Relaxed surfaces of CuPtNiTe3 (C2/m)

Miller indices refer to the conventional cell with roughly a = 20.4 Å, b = 3.9 Å, c = 7.0 Å, beta = 108.9°. A slab's termination, or an adsorbate's site, needn't be the most stable one. Unless it was free, the lattice is the bulk crystal's, which may come from another functional.

A (001) slab (4 Cu, 4 Ni, 4 Pt and 12 Te atoms), relaxed in r2SCAN:
24
Lattice="3.8992 0 0 1.9496 10.2693 0 0 0 24.9244" pbc="T T F"
Te 1.95 3.535 7.08
Te 1.95 10.161 7.096
Te 3.899 7.032 7.258
Pt 1.95 1.188 8.238
Cu 3.899 4.689 8.323
Ni 1.95 8.056 8.4
Cu 3.899 0.036 9.756
Pt 1.95 3.538 9.782
Ni 3.899 6.901 9.766
Te 1.95 7.967 10.908
Te 1.95 1.214 10.987
Te 3.899 4.765 11.034
Te 3.899 2.221 13.89
Te 1.95 5.771 13.937
Te 3.899 9.288 14.016
Pt 1.95 3.447 15.143
Ni 3.899 0.084 15.158
Cu 3.899 6.949 15.169
Ni 3.899 9.198 16.524
Cu 3.899 2.297 16.601
Pt 1.95 5.797 16.687
Te 1.95 10.223 17.666
Te 1.95 3.451 17.845
Te 3.899 7.093 17.828

A (001) slab with OH added as an adsorbate (8 Cu, 1 H, 8 Ni, 1 O, 8 Pt and 24 Te atoms), relaxed in r2SCAN with the first 24 atoms held:
50
Lattice="7.7984 0 0 1.9496 10.2693 0 0 0 24.9244" pbc="T T F"
Te 1.95 3.535 5.83
Te 5.849 3.535 5.83
Te 1.95 10.161 5.846
Te 5.849 10.161 5.846
Te 3.899 7.032 6.008
Te 7.798 7.032 6.008
Pt 1.95 1.188 6.988
Pt 5.849 1.188 6.988
Cu 3.899 4.689 7.073
Cu 7.798 4.689 7.073
Ni 1.95 8.056 7.15
Ni 5.849 8.056 7.15
Cu 3.899 0.036 8.506
Cu 7.798 0.036 8.506
Pt 1.95 3.538 8.532
Pt 5.849 3.538 8.532
Ni 3.899 6.901 8.516
Ni 7.798 6.901 8.516
Te 1.95 1.214 9.737
Te 5.849 1.214 9.737
Te 1.95 7.967 9.658
Te 5.849 7.967 9.658
Te 3.899 4.765 9.784
Te 7.798 4.765 9.784
Te 3.899 2.219 12.69
Te 7.791 2.209 12.694
Te 1.903 5.743 12.717
Te 5.897 5.745 12.715
Te 3.898 9.335 12.801
Te 7.797 9.295 12.809
Cu 3.901 6.954 13.731
Pt 1.943 3.429 13.949
Ni 3.905 0.085 13.972
Ni 7.79 0.08 13.974
Pt 5.848 3.435 13.951
Cu 7.801 6.97 13.973
Ni 3.902 9.242 15.312
Ni 7.795 9.212 15.324
Cu 3.897 2.3 15.408
Cu 7.788 2.298 15.416
Pt 1.924 5.788 15.464
Pt 5.887 5.791 15.465
Te 3.895 7.084 16.393
Te 5.859 10.235 16.495
Te 9.739 10.231 16.49
Te 7.805 7.121 16.648
Te 1.949 3.438 16.655
Te 5.837 3.445 16.659
O 3.774 7.174 18.393
H 4.206 7.987 18.686

A (001) slab with O2H added as an adsorbate (8 Cu, 1 H, 8 Ni, 2 O, 8 Pt and 24 Te atoms), relaxed in r2SCAN with the first 24 atoms held:
51
Lattice="7.7984 0 0 1.9496 10.2693 0 0 0 24.9244" pbc="T T F"
Te 1.95 3.535 5.83
Te 5.849 3.535 5.83
Te 1.95 10.161 5.846
Te 5.849 10.161 5.846
Te 3.899 7.032 6.008
Te 7.798 7.032 6.008
Pt 1.95 1.188 6.988
Pt 5.849 1.188 6.988
Cu 3.899 4.689 7.073
Cu 7.798 4.689 7.073
Ni 1.95 8.056 7.15
Ni 5.849 8.056 7.15
Cu 3.899 0.036 8.506
Cu 7.798 0.036 8.506
Pt 1.95 3.538 8.532
Pt 5.849 3.538 8.532
Ni 3.899 6.901 8.516
Ni 7.798 6.901 8.516
Te 1.95 1.214 9.737
Te 5.849 1.214 9.737
Te 1.95 7.967 9.658
Te 5.849 7.967 9.658
Te 3.899 4.765 9.784
Te 7.798 4.765 9.784
Te 7.794 2.232 12.693
Te 3.897 2.263 12.7
Te 1.942 5.775 12.736
Te 5.854 5.785 12.732
Te 3.844 9.26 12.79
Te 7.847 9.266 12.791
Ni 3.894 0.044 13.752
Ni 7.794 0.101 13.975
Pt 1.932 3.465 13.96
Pt 5.861 3.473 13.957
Cu 3.897 6.935 13.975
Cu 7.799 6.944 13.98
Ni 3.874 9.222 15.292
Ni 7.808 9.208 15.295
Cu 7.792 2.303 15.414
Cu 3.895 2.389 15.415
Pt 1.957 5.822 15.502
Pt 5.845 5.827 15.499
Te 5.847 10.242 16.253
Te 9.737 10.249 16.494
Te 3.899 7.128 16.637
Te 7.8 7.115 16.639
Te 1.925 3.478 16.668
Te 5.86 3.483 16.666
O 5.973 9.781 18.317
O 2.87 0.014 18.992
H 4.256 9.495 19.027
